Relaxed structures from a DFT study of interstitial H near the interface of nitrided SiO2 on the polar faces of 4H-SiC

They can include metastable forms and reference structures, such as a clean host or a free molecule. Learned potentials proposed many of the starting structures, and made any amorphous part.

A periodic cell (C83H4N13O62Si122, charge +1), relaxed in HSE06:
284
Lattice="11.0972 0 0 -0.4268 11.089 0 -0.4669 -0.38 26.8402" pbc="T T T"
C 7.99 0.701 0.571
C 2.032 2.062 0.74
C 3.288 7.293 0.716
C 0.205 7.946 0.705
C 10.13 2.94 0.83
C 6.337 6.519 0.775
C 1.215 5.06 0.895
N 8.374 8.788 0.922
N 5.406 9.567 0.903
N 10.545 10.971 0.93
N 5.008 1.378 0.959
N 7.097 3.609 1.005
N 4.195 4.285 1.007
N 9.248 5.825 1.042
N 2.451 10.25 0.974
Si 9.731 1.134 1.336
Si 5.027 7.856 1.313
Si 10.047 9.288 1.323
Si 7.104 10.008 1.284
Si 1.579 0.325 1.386
Si 6.683 1.903 1.379
Si 3.761 2.59 1.392
Si 8.047 7.078 1.43
Si 1.992 8.551 1.357
Si 4.14 10.759 1.393
Si 0.766 3.333 1.452
Si 8.776 4.137 1.461
Si 5.843 4.779 1.463
Si 2.947 5.518 1.452
Si -0.16 6.25 1.494
C 9.684 1.134 3.239
C 4.993 7.775 3.226
C 10.126 9.239 3.235
C 7.129 10.031 3.212
C 1.579 0.38 3.276
C 6.712 1.857 3.269
C 3.714 2.592 3.287
C 0.747 3.334 3.319
C 8.832 4.089 3.327
C 5.857 4.83 3.329
C 2.883 5.566 3.32
C -0.12 6.289 3.345
C 7.978 7.058 3.305
C 1.992 8.498 3.254
C 4.142 10.734 3.279
Si 6.277 0.141 3.899
Si 3.287 0.871 3.912
Si 0.301 1.605 3.904
Si 8.408 2.353 3.91
Si 5.428 3.091 3.917
Si 2.455 3.831 3.932
Si 10.548 4.561 3.942
Si 7.557 5.33 3.941
Si 4.584 6.065 3.925
Si 1.591 6.788 3.927
Si 9.689 7.54 3.924
Si 6.699 8.3 3.88
Si 3.709 9.007 3.884
Si 0.722 9.74 3.892
Si 8.839 10.487 3.865
C 6.276 0.139 5.801
C 3.29 0.874 5.807
C 0.301 1.608 5.797
C 8.413 2.351 5.803
C 5.433 3.094 5.808
C 2.449 3.836 5.816
C 10.55 4.57 5.822
C 7.558 5.326 5.823
C 4.581 6.065 5.813
C 1.588 6.792 5.817
C 9.688 7.539 5.812
C 6.695 8.284 5.789
C 3.711 9.005 5.793
C 0.727 9.737 5.791
C 8.836 10.48 5.773
Si 1.582 0.371 6.408
Si 9.69 1.11 6.402
Si 6.707 1.86 6.425
Si 3.728 2.601 6.421
Si 0.737 3.336 6.418
Si 8.834 4.085 6.415
Si 5.852 4.825 6.43
Si 2.877 5.565 6.425
Si -0.127 6.306 6.419
Si 7.979 7.052 6.427
Si 4.994 7.786 6.428
Si 2.008 8.514 6.432
Si 10.118 9.259 6.421
Si 7.129 10 6.416
Si 4.141 10.73 6.422
C 1.585 0.366 8.293
C 9.69 1.105 8.286
C 6.706 1.864 8.32
C 3.734 2.606 8.303
C 0.738 3.338 8.305
C 8.828 4.091 8.292
C 5.848 4.824 8.323
C 2.879 5.565 8.307
C -0.133 6.312 8.299
C 7.981 7.048 8.324
C 4.993 7.78 8.323
C 2.006 8.513 8.334
C 10.119 9.263 8.32
C 7.127 9.996 8.315
C 4.139 10.729 8.324
Si -0.116 -0.103 8.938
Si 7.987 0.63 8.935
Si 4.996 1.368 8.942
Si 2.037 2.08 8.892
Si 10.094 2.84 8.866
Si 7.13 3.595 8.936
Si 1.165 5.099 8.893
Si 9.269 5.809 8.933
Si 6.272 6.549 8.948
Si 8.413 8.774 8.944
Si 4.144 4.33 8.952
Si 3.288 7.281 8.961
Si 0.293 8.024 8.956
Si 5.42 9.497 8.951
Si 2.429 10.237 8.959
C 10.087 2.838 10.721
C 7.988 0.635 10.841
C 4.99 1.368 10.845
C 2.048 2.07 10.758
C 7.138 3.6 10.837
C 1.166 5.111 10.758
C 9.273 5.807 10.841
C 6.276 6.548 10.849
C 8.415 8.781 10.844
C -0.109 -0.093 10.852
C 4.147 4.332 10.866
C 3.279 7.273 10.871
C 0.279 8.021 10.869
C 5.413 9.486 10.857
C 2.421 10.231 10.875
Si 0.736 3.338 11.143
Si 9.711 1.147 11.426
Si 6.696 1.874 11.427
Si 8.867 4.072 11.419
Si 7.989 7.05 11.438
Si 1.592 0.398 11.505
Si 3.705 2.607 11.464
Si 5.864 4.827 11.478
Si 2.844 5.545 11.492
Si -0.118 6.28 11.489
Si 4.984 7.753 11.496
Si 1.984 8.497 11.49
Si 10.119 9.282 11.476
Si 7.118 9.998 11.452
Si 4.136 10.726 11.462
C 0.737 3.331 12.87
C 6.682 1.883 13.318
C 8 7.061 13.312
C 7.109 10.009 13.348
C 9.727 1.175 13.353
C 3.691 2.619 13.383
C 8.907 4.057 13.353
C 5.909 4.835 13.401
C 2.823 5.506 13.434
C -0.129 6.255 13.447
C 4.967 7.723 13.423
C 1.965 8.486 13.378
C 10.112 9.318 13.393
C 4.132 10.715 13.358
C 1.59 0.421 13.5
Si 8.406 2.365 13.816
Si 6.247 0.152 13.932
Si 0.373 1.848 13.899
Si 2.212 3.744 13.886
Si -0.361 4.39 13.894
Si 7.664 5.34 13.92
Si 3.679 8.981 13.935
Si 8.802 10.55 13.929
Si 3.332 0.895 14.007
Si 5.419 3.138 13.993
Si 9.681 7.585 13.96
Si 6.695 8.26 13.974
Si 4.548 5.963 14.059
Si 1.566 6.736 14.092
Si 0.721 9.744 14.076
C 0.734 3.305 15.187
O 7.996 5.398 15.543
H 6.715 8.262 15.456
O 3.639 0.993 15.632
O 8.387 2.221 15.61
O 3.485 8.946 15.558
O 8.553 10.79 15.575
N 6.286 0.409 15.688
O 4.547 5.66 15.698
N 9.505 7.78 15.671
N 5.441 3.104 15.768
N 0.737 9.426 15.818
N 1.631 6.797 15.871
H 7.98 2.984 16.056
Si 7.865 0.649 16.242
Si 5.043 1.477 16.305
H 0.725 3.279 16.275
Si 2.132 8.438 16.297
Si 9.001 6.325 16.436
Si 5.015 4.501 16.748
O 10.365 5.446 16.713
Si -0.61 8.773 16.703
Si 0.618 6.26 17.196
O 6.138 5.171 17.713
O 8.21 6.777 17.735
O 0.025 7.684 17.729
O 7.884 0.906 17.788
O 3.927 3.921 17.833
O 2.581 8.432 17.823
O 9.777 9.705 17.816
O 4.907 1.521 17.915
Si 6.879 6.354 18.535
O 1.16 5.661 18.62
O 5.957 7.673 18.701
O 0.278 0.662 18.823
Si 3.993 2.585 18.77
O 2.513 1.985 18.953
Si 10.02 10.476 19.218
Si 7.609 0.38 19.308
O 6.023 10.338 19.304
Si 2.46 8.859 19.362
O 2.064 10.424 19.373
Si 1.716 0.744 19.572
Si 5.528 8.838 19.748
O 8.997 -0.257 19.755
O 7.453 5.812 19.93
Si 0.684 6.377 20.045
O 3.941 8.78 19.984
O 10.145 6.206 20.126
O 1.423 7.841 20.089
O 7.414 1.73 20.152
O 4.616 2.789 20.231
O -0.379 9.833 20.564
Si 8.811 5.513 20.765
O 8.92 3.884 20.858
O 6.22 8.473 21.147
O 1.412 0.881 21.165
Si 7.911 2.713 21.358
O 1.19 5.672 21.412
Si 5.12 2.618 21.76
Si 0.206 10.698 21.838
O 6.537 3.394 21.893
O 5.445 1.084 22.182
O 8.568 6.114 22.23
O 7.613 10.429 22.154
O 8.633 1.843 22.514
Si 6.62 9.216 22.51
O 10.521 0.075 22.772
O 3.982 3.126 22.763
O 1.258 9.938 22.804
Si 8.966 0.337 23.015
Si 1.291 5.783 23.019
O 5.337 9.823 23.267
O 7.358 8.16 23.433
O 1.837 4.37 23.545
Si 7.736 6.607 23.505
O 2.337 6.921 23.471
Si 5.29 0.242 23.559
O 6.4 5.715 23.693
O -0.096 6.114 23.764
O 3.729 0.218 23.883
Si 3.186 3.669 24.05
Si 2.034 10.369 24.169
O 8.612 0.011 24.574
O 4.582 7.325 24.695
O 6.143 0.87 24.803
O 4.199 4.689 24.785
Si 5.291 5.874 24.847
O 8.643 6.542 24.817
Si 2.988 7.531 24.809
O 2.554 9.062 24.934
O 1.514 0.148 25.138
O 2.65 2.547 25.084
Si 10.125 6.051 25.123
O -0.046 2.174 25.241
O 8.282 2.358 25.376
Si 7.605 0.863 25.535
O 9.972 4.474 25.499
Si 1.431 1.664 25.703
Si 9.738 2.914 25.853
O 6.103 5.881 26.235
O 2.544 6.724 26.152
O -0.297 7.14 26.154
H 0.786 4.686 26.646

A periodic cell (C83H4N13O62Si122, net moment 1 μB), relaxed in HSE06:
284
Lattice="11.0972 0 0 -0.4268 11.089 0 -0.4669 -0.38 26.8402" pbc="T T T"
C 7.982 0.701 0.562
C 2.025 2.061 0.731
C 3.281 7.292 0.706
C 0.198 7.944 0.695
C 10.123 2.939 0.82
C 6.329 6.518 0.766
N 5 1.377 0.95
C 1.208 5.059 0.885
N 8.367 8.787 0.912
N 5.399 9.566 0.893
N 10.538 10.97 0.921
N 7.089 3.608 0.995
N 4.188 4.285 0.997
N 9.241 5.824 1.031
N 2.444 10.249 0.965
Si 9.724 1.133 1.328
Si 5.019 7.855 1.306
Si 1.985 8.55 1.349
Si 10.039 9.287 1.315
Si 7.097 10.007 1.277
Si 1.571 0.324 1.379
Si 6.676 1.902 1.371
Si 3.754 2.589 1.385
Si 0.759 3.332 1.444
Si 2.939 5.517 1.444
Si 8.039 7.077 1.423
Si 4.133 10.758 1.386
Si 8.769 4.136 1.454
Si 5.836 4.778 1.456
Si -0.168 6.249 1.486
C 9.677 1.134 3.229
C 4.986 7.774 3.216
C 1.984 8.497 3.244
C 10.119 9.239 3.225
C 7.122 10.03 3.202
C 1.571 0.379 3.265
C 6.704 1.856 3.259
C 3.706 2.592 3.277
C 0.739 3.334 3.309
C 8.824 4.088 3.317
C 5.849 4.83 3.319
C 2.875 5.566 3.31
C -0.127 6.288 3.334
C 7.97 7.058 3.295
C 4.135 10.734 3.269
Si 6.269 0.141 3.893
Si 3.28 0.87 3.906
Si 0.293 1.605 3.898
Si 8.4 2.353 3.903
Si 5.42 3.09 3.912
Si 2.447 3.83 3.926
Si 10.54 4.561 3.935
Si 7.55 5.329 3.935
Si 4.576 6.064 3.919
Si 1.583 6.787 3.921
Si 9.681 7.539 3.918
Si 6.691 8.299 3.874
Si 3.702 9.006 3.878
Si 0.715 9.739 3.886
Si 8.831 10.487 3.858
C 6.268 0.138 5.791
C 3.283 0.874 5.797
C 0.293 1.608 5.787
C 8.405 2.351 5.793
C 5.425 3.094 5.798
C 2.44 3.835 5.807
C 10.541 4.569 5.812
C 7.55 5.326 5.813
C 4.573 6.064 5.803
C 1.58 6.792 5.808
C 9.68 7.538 5.802
C 6.687 8.284 5.78
C 3.703 9.004 5.782
C 0.719 9.737 5.781
C 8.829 10.48 5.762
Si 1.574 0.371 6.403
Si 9.682 1.11 6.399
Si 6.699 1.86 6.422
Si 3.721 2.601 6.416
Si 0.729 3.336 6.414
Si 8.825 4.085 6.412
Si 5.844 4.825 6.427
Si 2.869 5.564 6.421
Si -0.136 6.305 6.415
Si 7.971 7.051 6.424
Si 4.987 7.785 6.423
Si 2 8.514 6.428
Si 10.11 9.259 6.416
Si 7.121 10 6.412
Si 4.133 10.73 6.418
C 1.576 0.366 8.282
C 9.682 1.105 8.276
C 6.698 1.864 8.31
C 3.726 2.605 8.293
C 0.729 3.338 8.294
C 8.819 4.091 8.282
C 5.84 4.823 8.314
C 2.871 5.564 8.297
C -0.141 6.311 8.29
C 7.973 7.047 8.315
C 4.984 7.78 8.313
C 1.998 8.513 8.324
C 10.111 9.262 8.308
C 7.119 9.997 8.304
C 4.131 10.729 8.313
Si -0.124 -0.103 8.935
Si 7.978 0.631 8.934
Si 4.989 1.368 8.94
Si 2.028 2.08 8.887
Si 10.084 2.84 8.866
Si 7.123 3.595 8.937
Si 4.136 4.329 8.95
Si 1.156 5.099 8.89
Si 9.26 5.807 8.933
Si 6.264 6.549 8.945
Si 8.404 8.775 8.94
Si 5.412 9.497 8.947
Si 3.28 7.281 8.958
Si 0.284 8.024 8.952
Si 2.422 10.237 8.955
C 2.038 2.07 10.746
C 10.076 2.838 10.713
C 1.157 5.112 10.749
C -0.117 -0.094 10.838
C 7.98 0.637 10.829
C 4.984 1.369 10.833
C 7.13 3.601 10.829
C 9.264 5.804 10.833
C 6.267 6.548 10.839
C 8.406 8.783 10.832
C 5.405 9.487 10.846
C 4.139 4.332 10.856
C 3.271 7.273 10.863
C 0.27 8.021 10.859
C 2.414 10.232 10.864
Si 0.724 3.338 11.14
Si 9.701 1.147 11.434
Si 6.691 1.877 11.438
Si 8.858 4.067 11.436
Si 7.982 7.051 11.433
Si 1.581 0.398 11.501
Si 3.696 2.603 11.46
Si 5.857 4.825 11.478
Si 2.836 5.544 11.49
Si -0.129 6.279 11.488
Si 4.977 7.754 11.492
Si 1.976 8.498 11.485
Si 10.109 9.284 11.473
Si 7.111 10.003 11.451
Si 4.131 10.729 11.459
C 0.725 3.333 12.863
C 9.718 1.175 13.331
C 6.675 1.889 13.306
C 7.991 7.063 13.296
C 7.1 10.014 13.336
C 4.127 10.716 13.348
C 3.679 2.617 13.367
C 8.895 4.053 13.353
C 5.898 4.835 13.391
C 2.815 5.505 13.426
C -0.137 6.256 13.44
C 4.959 7.725 13.413
C 1.957 8.488 13.369
C 10.102 9.318 13.381
C 1.583 0.421 13.487
Si 6.245 0.166 13.94
Si 0.35 1.844 13.886
Si 8.398 2.361 13.92
Si 2.201 3.739 13.879
Si -0.381 4.385 13.892
Si 7.658 5.336 13.918
Si 3.674 8.987 13.925
Si 8.793 10.559 13.94
Si 3.325 0.893 14
Si 5.413 3.132 13.986
Si 9.669 7.588 13.951
Si 6.691 8.268 13.964
Si 4.543 5.964 14.053
Si 1.558 6.737 14.08
Si 0.708 9.748 14.063
C 0.726 3.302 15.176
H 6.706 8.264 15.444
O 7.955 5.461 15.53
O 3.474 8.948 15.546
O 3.631 0.976 15.623
O 8.378 2.193 15.559
O 8.538 10.744 15.573
N 6.289 0.418 15.681
N 5.365 3.109 15.747
O 4.541 5.676 15.692
N 9.497 7.786 15.663
N 0.725 9.435 15.807
N 1.626 6.806 15.859
Si 7.909 0.759 16.184
Si 5.047 1.472 16.285
H 0.711 3.274 16.263
Si 2.119 8.449 16.283
Si 8.987 6.328 16.422
Si 5.008 4.499 16.731
O 10.361 5.457 16.683
Si -0.627 8.783 16.691
Si 0.606 6.269 17.173
O 6.121 5.181 17.704
O 8.226 6.767 17.747
O 0.022 7.692 17.715
O 7.898 0.867 17.763
O 3.923 3.934 17.839
O 2.57 8.454 17.811
O 9.768 9.697 17.825
O 4.895 1.521 17.9
H 9.998 3.098 18.23
Si 6.881 6.346 18.52
O 1.147 5.666 18.602
O 5.972 7.675 18.697
O 0.29 0.647 18.818
Si 3.993 2.588 18.752
O 2.512 1.99 18.962
Si 10.013 10.476 19.214
Si 7.618 0.383 19.267
O 6.03 10.336 19.32
Si 2.463 8.86 19.353
O 2.08 10.428 19.401
Si 1.722 0.744 19.572
Si 5.536 8.835 19.738
O 9.002 -0.239 19.773
O 7.442 5.8 19.925
Si 0.676 6.381 20.023
O 3.946 8.765 19.971
O 7.409 1.727 20.135
O 10.138 6.209 20.123
O 1.425 7.841 20.08
O 4.614 2.787 20.221
O -0.383 9.828 20.563
Si 8.801 5.511 20.752
O 8.919 3.885 20.871
O 6.208 8.458 21.148
O 1.402 0.884 21.167
Si 7.908 2.702 21.338
O 1.185 5.673 21.394
Si 5.119 2.61 21.742
Si 0.201 10.695 21.829
O 6.537 3.381 21.89
O 5.435 1.075 22.172
O 8.56 6.124 22.218
O 7.61 10.411 22.16
O 8.628 1.831 22.5
Si 6.607 9.205 22.505
O 10.519 0.063 22.775
O 3.984 3.119 22.755
O 1.255 9.936 22.799
Si 8.962 0.328 23.005
Si 1.286 5.78 22.998
O 5.326 9.818 23.265
O 7.334 8.152 23.443
Si 5.284 0.24 23.549
O 1.835 4.369 23.525
Si 7.726 6.602 23.494
O 2.329 6.919 23.461
O 6.396 5.702 23.688
O -0.099 6.108 23.753
O 3.725 0.218 23.884
Si 3.181 3.664 24.034
Si 2.029 10.367 24.161
O 8.611 0.013 24.57
O 4.575 7.318 24.682
O 6.138 0.868 24.793
O 4.19 4.685 24.777
Si 5.284 5.867 24.837
O 8.637 6.535 24.806
Si 2.981 7.528 24.797
O 2.55 9.059 24.926
O 1.509 0.145 25.133
O 2.639 2.547 25.071
Si 10.121 6.047 25.11
O -0.054 2.17 25.233
O 8.273 2.36 25.368
Si 7.599 0.863 25.525
O 9.97 4.471 25.49
Si 1.424 1.662 25.693
Si 9.731 2.912 25.844
O 2.538 6.722 26.142
O -0.304 7.138 26.143
O 6.094 5.879 26.226
H 0.78 4.685 26.636

A periodic cell (C83H4N13O62Si122, charge -1), relaxed in HSE06:
284
Lattice="11.0972 0 0 -0.4268 11.089 0 -0.4669 -0.38 26.8402" pbc="T T T"
C 7.994 0.701 0.563
C 2.035 2.059 0.736
C 3.29 7.287 0.703
C 0.204 7.939 0.69
C 10.136 2.937 0.825
C 6.339 6.511 0.76
C 1.219 5.053 0.888
N 8.377 8.781 0.913
N 5.41 9.561 0.895
N 10.549 10.964 0.923
N 5.011 1.371 0.955
N 7.099 3.601 1.001
N 4.199 4.278 1
N 9.249 5.816 1.034
N 2.455 10.243 0.967
Si 9.735 1.13 1.331
Si 5.03 7.848 1.304
Si 1.994 8.543 1.35
Si 10.05 9.281 1.319
Si 7.108 10.003 1.278
Si 1.582 0.319 1.382
Si 6.687 1.896 1.378
Si 3.765 2.583 1.391
Si 2.95 5.511 1.447
Si 8.048 7.069 1.424
Si 4.144 10.751 1.391
Si 0.771 3.327 1.451
Si 8.779 4.129 1.46
Si 5.847 4.772 1.458
Si -0.159 6.243 1.485
C 9.689 1.125 3.232
C 4.997 7.765 3.216
C 1.995 8.488 3.244
C 10.13 9.23 3.228
C 7.134 10.022 3.204
C 1.583 0.371 3.268
C 6.716 1.847 3.264
C 3.718 2.583 3.281
C 0.752 3.326 3.314
C 8.836 4.079 3.322
C 5.861 4.821 3.321
C 2.887 5.557 3.312
C -0.116 6.28 3.334
C 7.981 7.049 3.296
C 4.147 10.724 3.272
Si 6.282 0.131 3.9
Si 3.292 0.86 3.912
Si 0.305 1.596 3.904
Si 8.413 2.343 3.911
Si 5.433 3.081 3.918
Si 2.459 3.821 3.932
Si 10.553 4.553 3.942
Si 7.561 5.32 3.942
Si 4.588 6.055 3.924
Si 1.595 6.778 3.925
Si 9.693 7.529 3.923
Si 6.703 8.29 3.878
Si 3.713 8.996 3.882
Si 0.726 9.729 3.891
Si 8.843 10.478 3.865
C 6.282 0.126 5.795
C 3.295 0.861 5.801
C 0.306 1.595 5.791
C 8.419 2.339 5.798
C 5.439 3.082 5.802
C 2.454 3.823 5.81
C 10.555 4.558 5.816
C 7.564 5.313 5.817
C 4.587 6.052 5.806
C 1.593 6.779 5.81
C 9.693 7.526 5.805
C 6.701 8.271 5.782
C 3.716 8.991 5.785
C 0.732 9.724 5.785
C 8.842 10.467 5.766
Si 1.586 0.357 6.413
Si 9.697 1.096 6.409
Si 6.714 1.848 6.431
Si 3.734 2.588 6.424
Si 0.742 3.323 6.422
Si 8.84 4.073 6.422
Si 5.859 4.812 6.436
Si 2.882 5.552 6.428
Si -0.123 6.293 6.425
Si 7.985 7.038 6.434
Si 5 7.772 6.431
Si 2.013 8.501 6.436
Si 10.123 9.245 6.426
Si 7.135 9.986 6.421
Si 4.147 10.716 6.426
C 1.589 0.349 8.288
C 9.698 1.088 8.283
C 6.715 1.849 8.314
C 3.74 2.589 8.296
C 0.743 3.322 8.297
C 8.836 4.076 8.288
C 5.856 4.808 8.318
C 2.885 5.549 8.3
C -0.126 6.296 8.296
C 7.989 7.031 8.321
C 5 7.764 8.317
C 2.012 8.497 8.328
C 10.126 9.245 8.315
C 7.135 9.98 8.309
C 4.147 10.713 8.316
Si 7.994 0.615 8.947
Si 5.005 1.353 8.947
Si 2.041 2.063 8.898
Si 10.1 2.822 8.878
Si 7.141 3.579 8.949
Si 1.171 5.082 8.9
Si 9.277 5.791 8.95
Si -0.11 -0.124 8.953
Si 4.151 4.313 8.957
Si 6.281 6.533 8.958
Si 3.295 7.265 8.967
Si 0.298 8.007 8.969
Si 8.42 8.757 8.956
Si 5.428 9.48 8.957
Si 2.437 10.221 8.964
C 10.092 2.816 10.721
C 7.996 0.617 10.836
C 5.002 1.352 10.834
C 2.052 2.049 10.753
C 7.15 3.583 10.835
C 1.173 5.091 10.753
C 9.283 5.785 10.844
C 6.285 6.53 10.845
C 8.422 8.761 10.842
C 5.422 9.468 10.849
C -0.104 -0.122 10.854
C 4.155 4.312 10.855
C 3.288 7.254 10.865
C 0.287 7.999 10.87
C 2.431 10.213 10.866
Si 0.738 3.319 11.155
Si 6.709 1.86 11.448
Si 1.596 0.374 11.515
Si 9.718 1.124 11.451
Si 3.712 2.585 11.466
Si 8.88 4.049 11.459
Si 5.874 4.806 11.487
Si 2.852 5.522 11.496
Si -0.11 6.258 11.516
Si 8.002 7.029 11.459
Si 4.995 7.735 11.504
Si 1.993 8.479 11.495
Si 10.122 9.252 11.51
Si 7.128 9.983 11.466
Si 4.148 10.712 11.464
C 0.736 3.313 12.875
C 9.735 1.147 13.344
C 6.693 1.872 13.311
C 8.008 7.037 13.311
C 7.115 9.993 13.343
C 4.145 10.701 13.344
C 3.697 2.594 13.366
C 8.919 4.034 13.367
C 5.91 4.814 13.385
C 2.834 5.481 13.419
C 4.976 7.707 13.417
C 1.98 8.471 13.369
C 10.11 9.27 13.418
C 1.597 0.39 13.49
C -0.108 6.227 13.452
Si 6.261 0.148 13.944
Si 0.371 1.819 13.893
Si 8.419 2.344 13.931
Si 2.219 3.714 13.882
Si -0.355 4.371 13.939
Si 7.671 5.316 13.95
Si 3.692 8.973 13.929
Si 3.338 0.871 13.997
Si 5.429 3.117 13.994
Si 4.559 5.943 14.048
Si 9.677 7.523 14.045
Si 6.714 8.242 13.985
Si 8.809 10.525 13.961
Si 1.588 6.722 14.088
Si 0.717 9.711 14.087
C 0.764 3.253 15.183
O 7.909 5.41 15.537
H 6.718 8.259 15.459
O 3.496 8.981 15.548
O 3.637 0.963 15.617
O 8.39 2.171 15.565
O 8.539 10.723 15.588
N 6.292 0.406 15.682
O 4.544 5.656 15.679
N 9.519 7.659 15.73
N 5.374 3.099 15.756
N 0.736 9.392 15.822
N 1.727 6.803 15.851
Si 7.913 0.741 16.187
Si 5.049 1.462 16.283
H 0.753 3.224 16.269
Si 2.155 8.444 16.292
O 10.521 5.429 16.472
Si 5.014 4.502 16.739
Si 8.905 6.1 16.675
Si -0.63 8.686 16.696
Si 0.662 6.223 17.114
O 7.909 7.171 17.526
O 6.056 5.226 17.742
O 0.073 7.626 17.723
O 7.889 0.854 17.765
O 3.908 3.914 17.822
H 8.74 5.056 17.754
O 2.63 8.443 17.82
O 9.845 9.662 17.837
O 4.867 1.498 17.897
Si 6.797 6.489 18.45
O 1.184 5.633 18.58
Si 3.952 2.569 18.727
O 5.721 7.67 18.775
O 0.159 0.718 18.881
O 2.453 1.998 18.911
Si 9.975 10.457 19.217
Si 7.581 0.349 19.254
Si 2.403 8.894 19.335
O 1.931 10.438 19.276
O 5.947 10.359 19.315
Si 1.641 0.773 19.534
O 8.501 10.734 19.746
O 7.462 5.98 19.84
Si 5.415 8.884 19.778
Si 0.683 6.377 19.967
O 7.404 1.696 20.127
O 10.15 6.22 20.085
O 1.393 7.852 20.063
O 3.832 8.919 20.076
O 4.552 2.729 20.215
O -0.413 9.85 20.588
Si 8.777 5.554 20.654
O 8.849 3.92 20.762
O 1.424 0.89 21.152
O 6.13 8.526 21.177
Si 7.884 2.727 21.282
O 1.19 5.685 21.364
Si 5.096 2.59 21.721
O 6.501 3.385 21.837
Si 0.192 10.727 21.826
O 5.436 1.069 22.19
O 8.551 6.101 22.163
O 7.606 10.454 22.164
O 8.62 1.89 22.471
Si 6.613 9.239 22.516
O 10.518 0.135 22.77
O 3.979 3.104 22.754
O 1.235 9.962 22.808
Si 8.956 0.389 22.985
Si 1.293 5.788 22.963
Si 7.741 6.603 23.44
O 7.378 8.161 23.396
O 5.373 9.841 23.355
O 1.838 4.376 23.504
O 2.343 6.915 23.45
Si 5.291 0.257 23.58
O 6.396 5.727 23.668
O -0.084 6.117 23.738
O 3.73 0.215 23.906
Si 3.181 3.673 24.021
Si 2.025 10.371 24.164
O 8.607 0.066 24.555
O 4.577 7.328 24.697
O 6.129 0.922 24.821
O 4.195 4.696 24.759
Si 5.294 5.877 24.825
O 8.646 6.522 24.761
Si 2.98 7.525 24.792
O 2.533 9.052 24.922
O 1.515 0.15 25.147
O 2.637 2.565 25.073
Si 10.13 6.054 25.088
O -0.047 2.177 25.24
O 8.276 2.394 25.383
Si 7.601 0.895 25.528
O 9.991 4.483 25.494
Si 1.431 1.67 25.697
Si 9.742 2.926 25.851
O 2.537 6.718 26.14
O -0.31 7.144 26.135
O 6.102 5.87 26.219
H 0.79 4.677 26.639
